Relaxed point defects in YCa2Pt2 (R-3)

Each is one defect in a periodic cell, named by the atoms that it adds and removes. Nearby atoms may have rearranged, and its site needn't be the most stable one. Unless it was free, the lattice is the bulk crystal's, which may come from another functional.

One interstitial H atom (Ca18HPt18Y9), relaxed in r2SCAN with the lattice free:
46
Lattice="-8.6437 0 0 4.3218 7.4856 0 0 0 -17.3064" pbc="T T T"
Y -4.325 2.493 -16.835
Pt 1.569 3.11 -16.171
Pt -2.415 4.566 -16.171
Pt 0.838 7.289 -16.171
Ca -1.067 1.93 -15.7
Ca 3.178 5.596 -15.7
Ca -2.119 7.439 -15.7
Y -0.003 4.988 -14.451
Ca -3.26 0.561 -13.202
Ca -6.53 2.537 -13.202
Ca -3.184 4.381 -13.202
Pt -0.843 2.688 -12.731
Pt 2.41 5.411 -12.731
Pt -1.575 6.866 -12.731
Y 4.319 7.484 -12.067
Y -0.003 4.988 -11.028
Pt 0.846 2.306 -10.357
Pt -2.75 5.594 -10.357
Pt 1.896 7.065 -10.357
Ca -5.458 0.602 -9.904
Ca -2.12 2.457 -9.904
Ca -5.396 4.421 -9.904
Y 4.319 7.484 -8.661
Ca 0.997 3.125 -7.36
Ca -2.116 5.054 -7.36
Ca 1.111 6.785 -7.36
Pt -6.279 0.473 -6.983
Pt -1.598 1.81 -6.982
Pt -5.096 5.196 -6.983
Y -4.325 2.493 -6.365
H -0.003 4.988 -5.798
Y 4.319 7.484 -5.231
Pt -2.729 0.681 -4.613
Pt -6.692 2.018 -4.613
Pt -3.553 4.781 -4.613
Ca -1.116 3.191 -4.235
Ca 2.11 4.922 -4.235
Ca -1.002 6.851 -4.235
Y -4.325 2.493 -2.935
Ca -2.208 0.034 -1.692
Ca -7.513 1.889 -1.692
Ca -3.253 5.556 -1.692
Pt -5.174 0.185 -1.238
Pt -1.901 2.912 -1.238
Pt -5.899 4.383 -1.238
Y -0.003 4.988 -0.568
